Relaxed point defects in LuTa3O9 (P21/m)

Each is one defect in a periodic cell, named by the atoms that it adds and removes. Nearby atoms may have rearranged, and its site needn't be the most stable one. Unless it was free, the lattice is the bulk crystal's, which may come from another functional.

One Ta vacancy (Lu8O72Ta23, charge -5), loosely relaxed in r2SCAN:
103
Lattice="-0.3617 7.4065 8.2106 0.3617 7.4065 -8.2106 -10.3833 7.4065 0.0001" pbc="T T T"
O -0.496 7.912 -6.454
O -5.65 10.602 -6.438
Ta -2.235 7.331 -5.761
Ta -7.378 11.15 -5.696
Ta -2.203 11.174 -5.708
O -2.793 9.272 -5.64
Ta -7.413 14.774 -5.476
O -6.662 12.936 -5.357
Lu -4.824 9.223 -4.662
O -9.034 14.449 -4.587
Lu -10.021 16.601 -4.597
O -3.694 7.068 -4.375
O -8.859 11.431 -4.373
O -3.675 11.481 -4.364
O -6.216 15.143 -4.009
O -6.365 10.651 -3.879
O -1.196 7.773 -3.813
O -1.161 10.769 -3.822
Lu 0.082 5.644 -3.513
Lu -5.277 13.107 -3.526
O -8.565 9.214 -2.893
O -3.383 9.27 -2.866
O -8.725 16.741 -2.905
O -2.041 5.56 -2.565
O -7.159 12.808 -2.565
O -2.031 12.963 -2.558
Ta -2.641 7.471 -2.463
Ta -7.783 11.095 -2.47
Ta -2.659 11.069 -2.499
O -4.37 6.896 -1.813
O -9.562 11.573 -1.759
O -4.372 11.618 -1.776
O -9.764 14.271 -1.82
O -4.354 14.323 -1.815
O -9.557 19.058 -1.763
O -1.681 3.281 -0.963
O -6.826 7.841 -1.009
O -1.672 10.7 -0.979
O -6.858 18.07 -0.962
O -1.726 7.866 -0.918
O -6.853 10.587 -0.932
O -6.901 15.268 -0.884
O -9.837 9.278 -0.171
O -4.582 9.256 -0.204
Ta -10.286 14.795 -0.186
O -9.847 16.691 -0.179
O -4.584 16.687 -0.201
Ta -5.393 14.87 -0.139
Ta -0.01 3.739 0.01
Ta -5.213 11.116 0.001
Ta -10.364 18.541 -0.022
Ta -5.208 18.485 -0.024
Ta -10.268 7.407 0.076
Ta -5.212 7.429 0.055
O -5.709 5.552 0.173
O -0.579 5.553 0.243
O -5.732 12.926 0.201
O -0.549 12.972 0.223
O -3.528 4.15 0.986
O -8.648 7.035 0.987
O -3.5 6.968 0.972
O -8.708 11.548 0.974
O -3.508 11.519 0.978
O -8.731 14.336 0.972
O -3.535 14.354 0.984
O -8.708 18.945 0.983
O -6.028 7.926 1.708
O -0.834 3.205 1.793
O -0.798 7.935 1.825
O -6.005 10.603 1.793
O -0.81 10.638 1.792
O -6.018 15.328 1.808
Ta -2.485 7.359 2.465
Ta -7.752 11.165 2.507
Ta -2.528 11.186 2.494
Ta -7.743 14.746 2.46
O -8.356 16.643 2.528
O -8.348 9.285 2.579
O -3.117 9.268 2.566
O -6.987 12.956 2.845
O -1.796 5.548 2.884
O -1.818 12.971 2.895
Lu -5.156 9.224 3.536
Lu -10.355 16.65 3.566
O -3.968 7.091 3.828
O -9.214 11.518 3.812
O -4.024 11.468 3.838
O -9.219 14.449 3.817
O -1.48 7.745 4.401
O -6.711 10.75 4.366
O -1.52 10.742 4.384
O -6.702 15.131 4.36
Lu -0.35 5.563 4.672
Lu -5.594 12.967 4.675
O -3.715 9.269 5.348
O -7.621 12.948 5.617
Ta -2.973 7.479 5.744
Ta -8.231 10.883 5.688
Ta -2.984 11.067 5.707
Ta -8.185 14.845 5.706
O -4.728 11.605 6.411
O -9.913 14.305 6.442
O -1.981 7.832 7.232

One Ta vacancy (Lu8O72Ta23, charge -4, atomic moments summing to 0.8 μB), loosely relaxed in r2SCAN:
103
Lattice="-0.3617 7.4065 8.2106 0.3617 7.4065 -8.2106 -10.3833 7.4065 0.0001" pbc="T T T"
O -0.491 7.912 -6.446
O -5.656 10.594 -6.445
Ta -2.202 7.338 -5.72
Ta -7.38 11.159 -5.695
Ta -2.207 11.171 -5.716
O -2.793 9.264 -5.639
Ta -7.414 14.774 -5.468
O -6.654 12.938 -5.359
Lu -4.823 9.233 -4.652
O -9.036 14.453 -4.582
Lu -10.017 16.614 -4.601
O -3.693 7.068 -4.375
O -8.856 11.437 -4.369
O -3.676 11.48 -4.37
O -6.212 15.142 -4.001
O -6.36 10.67 -3.874
O -1.202 7.773 -3.82
O -1.168 10.765 -3.831
Lu 0.081 5.642 -3.504
Lu -5.278 13.098 -3.532
O -8.556 9.222 -2.892
O -3.387 9.27 -2.861
O -8.722 16.741 -2.907
O -2.046 5.563 -2.563
O -2.026 12.963 -2.563
Ta -2.653 7.469 -2.456
Ta -7.78 11.111 -2.472
Ta -2.652 11.07 -2.503
O -7.157 12.832 -2.54
O -4.376 6.889 -1.802
O -9.561 11.579 -1.761
O -4.369 11.616 -1.768
O -9.765 14.284 -1.817
O -4.327 14.306 -1.782
O -9.563 19.062 -1.767
O -1.681 3.283 -0.965
O -6.818 7.849 -1.009
O -1.68 10.703 -0.975
O -6.872 18.023 -0.972
O -1.736 7.871 -0.917
O -6.851 10.599 -0.927
O -6.875 15.286 -0.911
O -9.837 9.279 -0.167
O -4.578 9.257 -0.204
Ta -10.3 14.802 -0.18
O -4.663 16.635 -0.231
O -9.851 16.697 -0.178
Ta -0.009 3.742 0.008
Ta -5.202 11.074 -0.01
Ta -5.224 14.789 -0.048
Ta -10.369 18.548 -0.023
Ta -5.239 18.511 -0.026
Ta -10.255 7.407 0.07
Ta -5.222 7.42 0.062
O -5.747 5.537 0.166
O -0.575 5.558 0.249
O -5.78 12.957 0.168
O -0.55 12.978 0.225
O -8.7 14.364 0.942
O -3.548 4.103 0.968
O -3.517 6.947 0.97
O -8.644 7.034 0.99
O -8.708 11.555 0.971
O -3.539 11.557 0.989
O -3.519 14.356 0.993
O -8.71 18.949 0.983
O -6.022 7.927 1.706
O -0.84 3.207 1.788
O -0.804 7.934 1.827
O -6.005 10.608 1.781
O -0.82 10.641 1.79
O -6.002 15.31 1.8
Ta -2.494 7.358 2.461
Ta -7.751 11.166 2.5
Ta -2.538 11.182 2.494
Ta -7.744 14.746 2.461
O -8.344 16.646 2.532
O -8.343 9.285 2.578
O -3.126 9.269 2.551
O -6.986 12.959 2.84
O -1.811 5.546 2.875
O -1.821 12.968 2.898
Lu -5.155 9.226 3.542
Lu -10.353 16.655 3.567
O -3.969 7.091 3.835
O -9.216 11.519 3.804
O -4.028 11.463 3.843
O -9.215 14.451 3.811
O -1.475 7.744 4.393
O -1.529 10.741 4.379
O -6.712 10.755 4.363
O -6.698 15.134 4.356
Lu -0.349 5.561 4.663
Lu -5.599 12.964 4.67
O -3.717 9.264 5.356
O -7.62 12.953 5.622
Ta -2.95 7.482 5.734
Ta -8.243 10.891 5.676
Ta -2.984 11.068 5.708
Ta -8.18 14.854 5.702
O -4.736 11.594 6.422
O -9.91 14.311 6.438
O -1.98 7.834 7.234

One interstitial O atom (Lu8O73Ta24, charge -2), loosely relaxed in r2SCAN:
105
Lattice="-0.3617 7.4065 8.2106 0.3617 7.4065 -8.2106 -10.3833 7.4065 0.0001" pbc="T T T"
Ta -4.817 11.102 -8.194
O -8.393 14.378 -7.236
O -0.483 7.909 -6.413
O -5.653 10.606 -6.426
Ta -2.208 7.345 -5.72
O -2.821 9.247 -5.664
Ta -7.409 11.127 -5.728
Ta -2.185 11.145 -5.714
Ta -7.409 14.795 -5.728
O -6.696 12.96 -5.357
Lu -4.88 9.198 -4.679
Lu -9.992 16.623 -4.613
O -3.694 7.073 -4.379
O -8.877 11.449 -4.372
O -3.68 11.466 -4.406
O -8.878 14.471 -4.372
O -1.193 10.732 -3.871
O -6.358 10.759 -3.851
O -6.356 15.16 -3.85
O -1.172 7.732 -3.827
Lu -5.207 12.959 -3.59
Lu -0.035 5.554 -3.545
O -3.39 9.259 -2.887
O -8.573 9.299 -2.763
O -8.572 16.62 -2.761
O -2.09 5.554 -2.58
O -7.215 12.96 -2.563
O -1.998 12.96 -2.634
Ta -2.648 7.483 -2.484
Ta -7.814 11.066 -2.491
Ta -2.67 11.077 -2.501
Ta -7.812 14.854 -2.493
O -4.383 6.916 -1.778
O -9.558 11.629 -1.801
O -4.367 11.62 -1.806
O -9.558 14.292 -1.8
O -4.368 14.3 -1.806
O -9.571 19.04 -1.75
O -1.66 3.289 -0.98
O -1.662 7.819 -0.981
O -6.796 10.641 -1.027
O -1.721 10.698 -0.971
O -6.797 15.279 -1.026
O -6.855 7.846 -0.937
O -6.854 18.075 -0.939
O -9.928 9.212 -0.264
O -9.928 16.708 -0.263
O -4.61 9.26 -0.175
O -4.611 16.661 -0.175
Ta -5.179 7.415 0.016
Ta -10.331 11.099 0.007
Ta -0.041 11.132 -0.011
Ta -10.333 14.822 0.006
Ta -0.04 14.79 -0.011
Ta -5.239 11.097 0.077
O -5.763 12.961 0.126
Ta -5.238 14.825 0.076
O -5.733 5.554 0.195
O -0.468 5.554 0.217
O -0.656 12.96 0.215
O -8.578 11.244 0.78
O -8.578 14.675 0.781
O -3.507 4.135 0.963
O -3.506 6.973 0.962
O -3.529 11.566 0.971
O -3.529 14.355 0.97
O -8.755 18.947 0.974
O -0.799 3.21 1.78
O -6.014 7.907 1.785
O -0.798 7.898 1.78
O -6.069 10.65 1.769
O -0.844 10.605 1.797
O -6.07 15.274 1.77
Ta -2.548 7.369 2.497
O -3.183 9.267 2.546
Ta -2.569 11.168 2.49
Ta -7.889 11.361 2.538
O -9.048 12.962 2.519
Ta -7.885 14.559 2.537
O -8.331 9.268 2.591
O -8.331 16.649 2.591
O -1.832 5.554 2.832
O -6.692 12.961 2.806
O -1.84 12.96 2.877
Lu -5.243 9.317 3.529
Lu -10.356 16.704 3.598
O -4.043 7.048 3.804
O -4.055 11.442 3.832
O -9.313 11.194 3.983
O -9.31 14.727 3.981
O -1.553 7.781 4.339
O -6.766 10.807 4.375
O -1.535 10.782 4.384
O -6.768 15.116 4.375
Lu -0.3 5.553 4.485
Lu -5.559 12.961 4.667
O -3.752 9.255 5.322
O -7.688 12.96 5.591
Ta -3.032 7.437 5.709
Ta -3.01 11.031 5.727
Ta -8.217 11.02 5.759
Ta -8.216 14.899 5.763
O -4.744 11.599 6.433
O -9.933 14.287 6.459
O -2.083 7.816 7.24

One interstitial O atom (Lu8O73Ta24, charge -1, atomic moments summing to 0.9 μB), loosely relaxed in r2SCAN:
105
Lattice="-0.3617 7.4065 8.2106 0.3617 7.4065 -8.2106 -10.3833 7.4065 0.0001" pbc="T T T"
Ta -4.815 11.103 -8.191
O -8.384 14.384 -7.242
O -0.476 7.913 -6.419
O -5.654 10.604 -6.422
Ta -2.206 7.346 -5.722
O -2.802 9.253 -5.65
Ta -7.408 11.133 -5.729
Ta -2.188 11.156 -5.706
Ta -7.407 14.787 -5.729
O -6.7 12.96 -5.363
Lu -4.866 9.215 -4.669
Lu -10 16.655 -4.625
O -3.686 7.071 -4.376
O -8.879 11.437 -4.383
O -3.681 11.46 -4.39
O -8.88 14.486 -4.384
O -6.362 10.764 -3.85
O -6.362 15.156 -3.85
O -1.168 7.745 -3.831
O -1.18 10.758 -3.841
Lu -0.026 5.556 -3.559
Lu -5.222 12.959 -3.586
O -3.396 9.255 -2.879
O -8.572 9.269 -2.813
O -8.572 16.652 -2.815
O -2.077 5.554 -2.576
O -7.244 12.96 -2.572
O -2.052 12.96 -2.58
Ta -2.642 7.477 -2.492
Ta -7.829 11.054 -2.496
Ta -2.682 11.059 -2.486
Ta -7.829 14.868 -2.496
O -4.372 6.916 -1.773
O -9.573 11.615 -1.813
O -4.384 11.616 -1.792
O -9.573 14.308 -1.812
O -4.385 14.304 -1.793
O -9.569 19.033 -1.757
O -1.671 3.268 -0.976
O -1.671 7.84 -0.976
O -6.815 10.639 -1.023
O -1.71 10.684 -0.968
O -6.816 15.282 -1.022
O -6.852 7.85 -0.936
O -6.851 18.071 -0.937
O -9.893 9.225 -0.252
O -9.892 16.696 -0.252
O -4.615 9.26 -0.169
O -4.615 16.661 -0.17
Ta -5.176 7.412 0.019
Ta -10.365 11.094 -0.012
Ta -0.036 11.123 -0.004
Ta -10.364 14.828 -0.011
Ta -0.036 14.799 -0.005
Ta -5.233 11.1 0.051
Ta -5.233 14.822 0.051
O -5.731 5.554 0.199
O -0.493 5.554 0.181
O -5.776 12.96 0.154
O -0.63 12.96 0.202
O -8.588 11.304 0.771
O -8.587 14.616 0.771
O -3.507 4.14 0.973
O -3.506 6.969 0.973
O -3.536 11.558 0.973
O -3.535 14.363 0.972
O -8.746 18.943 0.969
O -0.799 3.217 1.782
O -6.015 7.91 1.789
O -0.799 7.891 1.783
O -6.065 10.641 1.775
O -0.838 10.601 1.792
O -6.066 15.279 1.775
O -9.076 12.96 2.333
Ta -2.55 7.358 2.505
Ta -2.568 11.168 2.489
Ta -7.842 11.305 2.504
Ta -7.843 14.616 2.505
O -8.337 9.287 2.585
O -3.163 9.262 2.56
O -8.339 16.633 2.586
O -1.833 5.554 2.862
O -6.759 12.96 2.864
O -1.834 12.961 2.871
Lu -5.227 9.296 3.539
Lu -10.362 16.674 3.589
O -4.043 7.053 3.82
O -4.048 11.443 3.834
O -9.271 11.341 3.943
O -9.272 14.579 3.943
O -1.541 7.755 4.37
O -6.754 10.787 4.376
O -1.53 10.771 4.379
O -6.756 15.133 4.376
Lu -0.398 5.552 4.638
Lu -5.543 12.962 4.684
O -3.758 9.259 5.331
O -7.632 12.96 5.645
Ta -3.044 7.455 5.724
Ta -3.005 11.037 5.718
Ta -8.196 11.039 5.759
Ta -8.197 14.881 5.76
O -4.734 11.599 6.438
O -9.932 14.294 6.453
O -2.073 7.83 7.243

One interstitial Lu atom (Lu9O72Ta24, charge +3), loosely relaxed in r2SCAN:
105
Lattice="-0.3617 7.4065 8.2106 0.3617 7.4065 -8.2106 -10.3833 7.4065 0.0001" pbc="T T T"
O -0.463 7.907 -6.44
O -5.639 10.586 -6.436
Ta -7.364 11.122 -5.754
Ta -2.203 7.343 -5.729
Ta -2.201 11.171 -5.731
O -2.758 9.256 -5.643
Ta -7.404 14.622 -5.58
O -6.6 12.913 -5.346
Lu -10.018 16.662 -4.661
Lu -4.785 9.258 -4.621
O -3.66 7.08 -4.373
O -3.657 11.433 -4.373
O -8.856 11.453 -4.387
O -8.907 14.443 -4.355
O -6.345 10.761 -3.852
O -6.372 15.144 -3.852
O -1.143 7.741 -3.826
O -1.143 10.771 -3.827
Lu -0.043 5.539 -3.551
Lu -5.165 12.944 -3.554
O -8.558 16.663 -2.878
O -8.536 9.256 -2.847
O -3.356 9.256 -2.829
O -2.07 5.543 -2.556
Ta -7.848 11.099 -2.577
O -7.228 12.979 -2.582
O -2.069 12.969 -2.557
Ta -2.588 7.473 -2.501
Ta -2.587 11.04 -2.502
Ta -7.846 14.88 -2.434
O -4.353 6.898 -1.795
O -9.568 11.608 -1.787
O -4.353 11.614 -1.795
O -9.561 14.309 -1.758
O -4.38 14.308 -1.788
O -9.561 19.016 -1.758
O -1.67 3.226 -0.976
O -6.872 7.801 -1.01
O -1.652 7.839 -0.951
O -6.872 10.709 -1.009
O -1.652 10.673 -0.952
O -6.865 15.267 -0.944
O -6.865 18.058 -0.945
O -9.735 9.257 -0.213
O -4.804 9.256 -0.165
O -9.77 16.661 -0.174
O -4.615 16.662 -0.206
Ta -0.066 3.747 -0.01
Ta -5.095 7.312 -0.033
Ta -5.093 11.196 -0.034
Ta -10.374 14.836 0.028
Ta -5.175 14.821 -0.002
Ta -0.065 14.756 -0.006
Ta -10.372 18.479 0.025
Ta -5.175 18.5 -0.003
O -5.778 5.54 0.19
O -0.541 5.552 0.22
O -5.777 12.97 0.19
O -0.543 12.958 0.221
Lu -7.658 9.253 0.406
O -3.519 4.156 0.957
O -3.508 6.959 0.975
O -8.681 7.135 0.972
O -8.681 11.375 0.973
O -3.508 11.552 0.976
O -8.707 14.333 0.973
O -3.518 14.356 0.956
O -8.709 18.992 0.973
O -6.147 7.923 1.694
O -6.149 10.588 1.693
O -0.825 3.198 1.769
O -0.814 7.913 1.796
O -0.814 10.598 1.795
O -6 15.332 1.776
Ta -2.542 7.353 2.52
Ta -2.541 11.16 2.52
Ta -7.726 14.798 2.457
O -8.361 16.663 2.544
O -8.321 9.256 2.572
O -3.153 9.256 2.557
Ta -7.767 11.297 2.631
O -1.825 5.554 2.866
O -6.963 13.006 2.865
O -1.826 12.959 2.867
Lu -5.203 9.255 3.535
Lu -10.376 16.663 3.594
O -4.046 7.074 3.826
O -4.047 11.438 3.827
O -9.218 14.468 3.823
O -9.269 11.476 3.856
O -1.531 7.746 4.377
O -6.733 10.772 4.358
O -1.532 10.767 4.377
O -6.706 15.159 4.358
Lu -0.403 5.569 4.658
Lu -5.531 12.975 4.658
O -3.758 9.256 5.334
O -7.592 12.94 5.628
Ta -8.211 14.821 5.633
Ta -3.019 7.475 5.721
Ta -3.022 11.039 5.719
Ta -8.206 11.04 5.774
O -4.743 11.611 6.423
O -9.929 14.311 6.425
O -2.03 7.88 7.236

One interstitial Ta atom (Lu8O72Ta25, charge +5), loosely relaxed in r2SCAN:
105
Lattice="-0.3617 7.4065 8.2106 0.3617 7.4065 -8.2106 -10.3833 7.4065 0.0001" pbc="T T T"
O -0.447 7.909 -6.459
O -5.64 10.587 -6.435
Ta -7.361 11.102 -5.752
Ta -2.202 7.342 -5.743
Ta -2.201 11.171 -5.743
O -2.74 9.256 -5.649
Ta -7.405 14.567 -5.551
O -6.567 12.901 -5.356
Lu -10.035 16.662 -4.673
Lu -4.772 9.257 -4.616
O -3.648 7.086 -4.378
O -3.647 11.427 -4.378
O -8.841 11.452 -4.361
O -8.917 14.431 -4.381
O -6.385 15.149 -3.899
O -1.137 7.738 -3.826
O -6.345 10.752 -3.834
O -1.137 10.774 -3.827
Lu -0.054 5.528 -3.556
Lu -5.146 12.934 -3.546
O -8.545 9.256 -2.867
O -8.539 16.662 -2.913
O -3.343 9.256 -2.827
Ta -7.856 11.089 -2.581
O -7.212 12.963 -2.562
O -2.078 5.543 -2.548
Ta -2.574 7.479 -2.506
Ta -2.573 11.033 -2.507
O -2.078 12.968 -2.548
Ta -7.854 14.875 -2.427
O -4.375 6.921 -1.81
O -9.56 11.61 -1.779
O -4.375 11.593 -1.812
O -9.559 14.31 -1.755
O -4.374 14.309 -1.785
O -9.558 19.014 -1.754
O -1.613 3.197 -0.985
O -6.872 18.058 -0.95
O -1.644 7.826 -0.943
O -6.988 7.951 -0.91
O -6.988 10.56 -0.908
O -1.643 10.685 -0.944
O -6.873 15.266 -0.949
O -9.511 9.257 -0.182
O -4.779 9.257 -0.196
O -9.737 16.662 -0.173
O -4.636 16.662 -0.21
Ta -5.097 7.321 -0.061
Ta -5.094 11.189 -0.064
Ta -0.059 3.795 -0.005
Ta -0.057 14.712 -0.003
Ta -5.177 14.817 -0.005
Ta -10.366 14.863 0.038
Ta -10.365 18.458 0.037
O -5.797 5.557 0.159
O -0.527 5.552 0.235
O -5.797 12.954 0.159
O -0.529 12.957 0.235
Ta -7.687 9.252 0.491
O -3.52 4.161 0.946
O -8.63 7.219 0.944
O -8.629 11.29 0.945
O -3.519 14.351 0.946
O -3.569 6.973 1.002
O -3.57 11.538 1.002
O -8.714 14.312 0.997
O -8.715 19.012 0.996
O -6.26 8.006 1.598
O -6.263 10.506 1.597
O -0.809 3.196 1.75
O -0.822 7.913 1.79
O -0.822 10.597 1.789
O -6.001 15.332 1.776
Ta -2.549 7.352 2.525
O -8.344 9.257 2.458
Ta -2.547 11.16 2.524
Ta -7.722 14.819 2.459
O -8.378 16.663 2.537
O -3.151 9.256 2.566
Ta -7.767 11.354 2.663
O -1.828 5.554 2.858
O -6.928 13.018 2.856
O -1.83 12.958 2.857
Lu -5.168 9.254 3.579
Lu -10.393 16.661 3.606
O -4.054 7.091 3.837
O -4.054 11.42 3.837
O -9.279 11.488 3.832
O -9.203 14.467 3.85
O -6.745 10.769 4.313
O -1.536 7.735 4.377
O -1.536 10.776 4.375
O -6.706 15.167 4.377
Lu -0.415 5.579 4.658
Lu -5.506 12.988 4.666
O -3.748 9.255 5.356
O -7.573 12.956 5.648
Ta -8.218 14.829 5.63
Ta -3.01 7.474 5.736
Ta -3.011 11.038 5.734
Ta -8.215 11.044 5.782
O -4.736 11.61 6.425
O -9.921 14.308 6.432
O -1.973 7.908 7.227
Ta -5.538 11.099 8.206

One interstitial Ta atom (Lu8O72Ta25, charge +4, atomic moments summing to 0.8 μB), loosely relaxed in r2SCAN:
105
Lattice="-0.3617 7.4065 8.2106 0.3617 7.4065 -8.2106 -10.3833 7.4065 0.0001" pbc="T T T"
O -0.449 7.911 -6.452
O -5.637 10.591 -6.432
Ta -7.363 11.11 -5.752
Ta -2.2 7.344 -5.738
Ta -2.198 11.169 -5.738
O -2.747 9.256 -5.648
Ta -7.399 14.589 -5.542
O -6.567 12.91 -5.356
Lu -10.036 16.662 -4.665
Lu -4.778 9.257 -4.624
O -3.652 7.081 -4.379
O -3.651 11.431 -4.379
O -8.847 11.454 -4.378
O -8.916 14.434 -4.371
O -6.376 15.142 -3.87
O -1.144 7.736 -3.825
O -6.346 10.753 -3.839
O -1.144 10.775 -3.825
Lu -0.055 5.528 -3.554
Lu -5.151 12.932 -3.54
O -8.555 9.256 -2.888
O -8.541 16.662 -2.901
O -3.349 9.256 -2.836
O -2.078 5.541 -2.551
Ta -7.855 11.085 -2.576
O -7.22 12.965 -2.565
O -2.077 12.97 -2.551
Ta -2.59 7.475 -2.499
Ta -2.59 11.037 -2.499
Ta -7.855 14.873 -2.419
O -4.379 6.916 -1.815
O -9.564 11.614 -1.794
O -4.379 11.596 -1.815
O -9.565 14.311 -1.76
O -4.373 14.31 -1.784
O -9.564 19.013 -1.759
O -1.627 3.2 -0.983
O -1.65 7.82 -0.942
O -6.982 7.944 -0.938
O -6.983 10.567 -0.938
O -1.65 10.692 -0.942
O -6.874 15.263 -0.94
O -6.873 18.061 -0.941
O -9.56 9.256 -0.228
O -4.707 9.256 -0.219
O -9.75 16.662 -0.172
O -4.639 16.662 -0.208
Ta -5.126 7.348 -0.054
Ta -5.126 11.161 -0.055
Ta -5.176 3.697 -0.002
Ta -0.047 3.75 -0.016
Ta -5.176 14.813 -0.002
Ta -0.047 14.76 -0.015
Ta -10.372 14.852 0.037
Ta -10.372 18.471 0.037
O -0.49 5.536 0.234
O -5.791 5.559 0.159
O -5.791 12.952 0.159
O -0.49 12.975 0.234
Ta -7.665 9.255 0.522
O -3.517 4.16 0.95
O -8.619 7.257 0.946
O -8.619 11.254 0.947
O -3.517 14.352 0.949
O -3.567 6.973 0.994
O -3.568 11.538 0.994
O -8.706 14.319 0.986
O -8.706 19.006 0.986
O -6.225 8.005 1.628
O -6.226 10.506 1.628
O -0.811 3.193 1.758
O -0.823 7.91 1.787
O -0.824 10.6 1.787
O -5.998 15.328 1.779
Ta -2.558 7.349 2.512
O -8.343 9.256 2.513
Ta -2.558 11.163 2.512
Ta -7.724 14.809 2.459
O -8.37 16.662 2.532
O -3.152 9.255 2.566
Ta -7.761 11.33 2.669
O -1.828 5.555 2.857
O -6.929 13.009 2.856
O -1.83 12.957 2.857
Lu -5.175 9.255 3.575
Lu -10.395 16.661 3.592
O -4.056 7.087 3.834
O -4.056 11.425 3.835
O -9.277 11.484 3.84
O -9.209 14.464 3.833
O -6.737 10.776 4.34
O -1.536 7.737 4.376
O -1.537 10.774 4.375
O -6.707 15.166 4.371
Lu -0.414 5.578 4.659
Lu -5.514 12.988 4.673
O -3.753 9.255 5.351
O -7.583 12.954 5.646
Ta -8.216 14.834 5.634
Ta -3.01 7.474 5.73
Ta -3.011 11.037 5.729
Ta -8.216 11.045 5.79
O -4.735 11.608 6.427
O -9.925 14.305 6.417
O -1.989 7.905 7.229

O in place of one Lu atom (Lu7O73Ta24, charge +1), loosely relaxed in r2SCAN:
104
Lattice="-0.3617 7.4065 8.2106 0.3617 7.4065 -8.2106 -10.3833 7.4065 0.0001" pbc="T T T"
O -8.446 14.41 -7.171
O -5.67 10.606 -6.445
O -0.46 8.118 -6.055
Ta -2.414 7.263 -5.732
O -2.795 9.2 -5.655
Ta -2.145 11.127 -5.685
Ta -7.403 11.189 -5.748
Ta -7.439 14.787 -5.658
O -6.642 12.959 -5.36
O -0.072 8.384 -4.795
Lu -4.848 9.347 -4.677
O -8.861 11.401 -4.389
O -3.721 11.428 -4.377
O -3.675 7.027 -4.34
O -8.786 14.255 -4.318
O -0.962 7.789 -3.955
O -1.237 10.885 -3.853
O -6.358 10.769 -3.836
O -6.353 15.13 -3.803
Lu -5.211 12.963 -3.563
Lu 0.019 5.427 -3.52
O -8.546 9.231 -2.862
O -3.323 9.22 -2.914
O -8.474 16.649 -2.819
O -2.041 5.646 -2.631
Ta -7.796 11.028 -2.479
Ta -2.657 11.065 -2.497
O -7.233 12.937 -2.527
O -2.058 12.985 -2.54
Ta -7.87 14.882 -2.49
Ta -2.817 7.428 -2.334
O -9.547 11.584 -1.81
O -4.388 11.601 -1.791
O -9.615 14.314 -1.806
O -4.369 14.342 -1.798
O -9.585 19.036 -1.786
O -4.443 6.883 -1.721
O -1.655 3.301 -1.03
O -1.689 10.694 -0.963
O -6.853 18.127 -0.98
O -6.896 7.849 -0.945
O -1.719 7.865 -0.941
O -6.859 10.64 -0.948
O -6.911 15.253 -0.939
O -9.858 9.226 -0.187
O -4.64 9.244 -0.196
O -9.845 16.688 -0.193
O -4.629 16.668 -0.214
Ta -5.258 14.836 -0.061
Ta -5.183 3.712 0.003
Ta -0.019 7.423 0.002
Ta -10.381 11.116 -0.004
Ta -5.21 11.11 0.042
Ta -0.02 11.126 -0.026
O -0.557 5.571 0.148
Ta -5.284 7.436 0.133
O -5.77 5.569 0.215
O -5.754 12.966 0.161
O -0.571 13.017 0.228
O -3.546 14.315 0.904
O -8.723 14.373 0.933
O -8.733 18.982 0.95
O -3.566 4.126 1.027
O -3.546 6.982 0.974
O -8.725 11.54 0.962
O -3.51 11.556 0.964
O -0.902 3.247 1.64
O -0.828 7.912 1.782
O -6.002 10.639 1.797
O -0.813 10.624 1.782
O -5.981 15.32 1.773
O -6.012 7.904 1.852
Ta -7.734 14.734 2.439
Ta -2.574 7.349 2.493
Ta -7.817 11.137 2.522
Ta -2.537 11.153 2.472
O -8.302 16.658 2.543
O -8.209 9.246 2.607
O -3.15 9.278 2.568
O -1.829 5.565 2.822
O -6.984 12.968 2.823
O -1.8 13.021 2.85
Lu -5.205 9.279 3.584
Lu -10.332 16.648 3.561
O -4.018 7.08 3.849
O -4.02 11.473 3.819
O -9.182 14.489 3.801
O -9.129 11.604 3.87
O -1.513 7.752 4.387
O -6.688 10.792 4.393
O -1.511 10.799 4.361
O -6.634 15.164 4.368
Lu -0.385 5.509 4.572
Lu -5.628 12.874 4.611
O -3.72 9.278 5.348
Ta -8.061 14.87 5.642
Ta -2.976 7.47 5.743
Ta -8.233 11.016 5.702
Ta -3.019 11.058 5.693
O -7.574 12.982 5.664
O -9.892 14.276 6.325
O -4.718 11.645 6.425
O -2.022 7.844 7.299
Ta -10.613 14.758 7.967
